Relaxed structures: Pm-3m Ca3SnO(100) on Fm-3m LuN(100)

2 cells of Ca3SnO(100) on 4 of LuN(100), with [001] along [001]; the film is strained by −1.9% and −1.9% in the plane and +1.5% along its normal. The learned potential PET-MAD placed the film on the substrate, for up to three pairs of terminations. DFT then relaxed up to 6 Å on each side of the interface, with the rest of the substrate held and the rest of the film rigid, and the same atoms of each slab alone.

The interface (30 Ca, 40 Lu, 40 N, 10 O and 10 Sn atoms), relaxed in r2SCAN+rVV10:
130
Lattice="3.3346 3.3346 0 -6.6692 6.6692 0 0 0 61.44" pbc="T T F"
N 0.001 0.001 6.977
Lu -1.666 1.668 6.976
Lu 1.668 1.668 6.976
N -3.334 3.335 6.977
N 0.001 3.335 6.977
Lu -5.001 5.002 6.976
Lu -1.666 5.002 6.976
N -3.334 6.67 6.977
N -1.667 1.67 9.258
N 1.667 1.67 9.258
Lu -3.333 3.334 9.277
Lu 0.001 3.334 9.277
N -5.002 5.004 9.258
N -1.667 5.004 9.258
Lu -6.668 6.668 9.277
Lu -3.333 6.668 9.277
N 0 0 11.618
Lu -1.667 1.667 11.618
Lu 1.667 1.667 11.618
N -3.335 3.335 11.618
N 0 3.335 11.618
Lu -5.002 5.002 11.618
Lu -1.667 5.002 11.618
N -3.335 6.669 11.618
Lu 0 0 13.976
N -1.667 1.667 13.976
N 1.667 1.667 13.976
Lu -3.335 3.335 13.976
Lu 0 3.335 13.976
N -5.002 5.002 13.976
N -1.667 5.002 13.976
Lu -3.335 6.669 13.976
N 0 0 16.334
Lu -1.667 1.667 16.334
Lu 1.667 1.667 16.334
N -3.335 3.335 16.334
N 0 3.335 16.334
Lu -5.002 5.002 16.334
Lu -1.667 5.002 16.334
N -3.335 6.669 16.334
Lu 0 0 18.691
N -1.667 1.667 18.691
N 1.667 1.667 18.691
Lu -3.335 3.335 18.691
Lu 0 3.335 18.691
N -5.002 5.002 18.691
N -1.667 5.002 18.691
Lu -3.335 6.669 18.691
N 0 0 21.049
Lu -1.667 1.667 21.049
Lu 1.667 1.667 21.049
N -3.335 3.335 21.049
N 0 3.335 21.049
Lu -5.002 5.002 21.049
Lu -1.667 5.002 21.049
N -3.335 6.669 21.049
Lu 0 0 23.407
N -1.667 1.667 23.407
N 1.667 1.667 23.407
Lu -3.335 3.335 23.407
Lu 0 3.335 23.407
N -5.002 5.002 23.407
N -1.667 5.002 23.407
Lu -3.335 6.669 23.407
Lu 1.646 1.689 25.746
Lu -5.004 5.004 25.719
N -3.329 6.664 25.75
N -0.002 0.002 25.769
Lu -1.661 1.661 25.794
N -3.324 3.324 25.797
N -0.011 3.346 25.759
Lu -1.643 4.978 25.764
Lu -3.376 3.376 28.035
N -4.997 4.997 27.969
Lu -6.615 6.615 28.041
Lu -3.365 6.699 27.995
N -4.981 8.316 27.995
N -1.642 1.642 28.15
Lu 0.049 3.285 28.238
N -1.714 5.048 28.152
O -0.107 3.442 30.421
Ca -1.515 1.515 30.605
Ca -1.647 4.982 30.605
Sn -3.413 3.414 32.681
Ca -3.577 6.912 32.743
Ca 0.117 3.218 32.785
Sn -0.04 0.041 32.949
Ca -1.728 5.064 35.086
Ca -1.728 1.729 35.2
O -0.065 3.4 35.21
Ca -5.054 5.055 35.177
O -3.386 6.721 35.181
Ca 1.615 1.72 35.286
Sn -0.055 0.056 37.608
Sn -3.39 3.391 37.608
Ca -0.055 3.391 37.608
Ca -3.39 6.725 37.608
Ca -1.722 1.723 40.047
Ca 1.612 1.723 40.047
O -0.055 3.391 40.047
Ca -5.057 5.058 40.047
Ca -1.722 5.058 40.047
O -3.39 6.725 40.047
Sn -0.055 0.056 42.486
Sn -3.39 3.391 42.486
Ca -0.055 3.391 42.486
Ca -3.39 6.725 42.486
Ca -1.722 1.723 44.925
Ca 1.612 1.723 44.925
O -0.055 3.391 44.925
Ca -5.057 5.058 44.925
Ca -1.722 5.058 44.925
O -3.39 6.725 44.925
Sn -0.055 0.056 47.364
Sn -3.39 3.391 47.364
Ca -0.055 3.391 47.364
Ca -3.39 6.725 47.364
Ca -1.722 5.058 49.704
Ca -1.711 1.713 49.814
O -0.04 3.375 49.819
Ca -5.065 5.066 49.784
O -3.405 6.739 49.752
Ca 1.613 1.721 49.896
Sn -0.042 6.709 52.036
Ca -3.228 6.561 52.229
Ca -0.214 3.549 52.273
Sn -0.055 0.055 52.382
O -3.418 6.748 54.544
Ca -1.362 8.023 54.535
Ca -4.913 8.241 54.522

The strained slab of Pm-3m Ca3SnO(100) alone (30 Ca, 10 O and 10 Sn atoms), relaxed in r2SCAN+rVV10:
50
Lattice="3.3346 3.3346 0 -6.6692 6.6692 0 0 0 38.4" pbc="T T F"
O -0.07 3.397 7.163
Ca 1.981 4.684 7.2
Ca -1.56 4.888 7.248
Sn -0.059 6.723 9.342
Ca -3.544 6.875 9.431
Ca 0.124 3.206 9.47
Sn 3.309 3.356 9.679
Ca -1.714 5.045 11.8
O -0.058 3.389 11.931
Ca 1.621 5.045 11.911
O -3.368 6.699 11.889
Ca -1.711 8.377 11.887
Ca 1.625 1.706 11.985
Ca -0.045 3.377 14.322
Sn 3.29 3.377 14.322
Ca -3.379 6.711 14.322
Sn -0.045 6.711 14.322
Ca 1.623 1.709 16.761
O -0.045 3.377 16.761
Ca -1.712 5.044 16.761
Ca 1.623 5.044 16.761
O -3.379 6.711 16.761
Ca -1.712 8.379 16.761
Ca -0.045 3.377 19.2
Sn 3.29 3.377 19.2
Ca -3.379 6.711 19.2
Sn -0.045 6.711 19.2
Ca 1.623 1.709 21.639
O -0.045 3.377 21.639
Ca -1.712 5.044 21.639
Ca 1.623 5.044 21.639
O -3.379 6.711 21.639
Ca -1.712 8.379 21.639
Ca -0.045 3.377 24.079
Sn 3.29 3.377 24.079
Ca -3.379 6.711 24.079
Sn -0.045 6.711 24.079
Ca -1.712 5.043 26.418
O -0.03 3.361 26.533
Ca 1.634 5.033 26.528
O -3.395 6.725 26.466
Ca -1.721 8.387 26.499
Ca 1.623 1.707 26.61
Sn -0.031 6.695 28.75
Ca -3.217 6.547 28.943
Ca -0.204 3.535 28.987
Sn 3.29 3.376 29.097
Ca -1.352 8.009 31.249
Ca -4.902 8.226 31.236
O -3.408 6.734 31.258
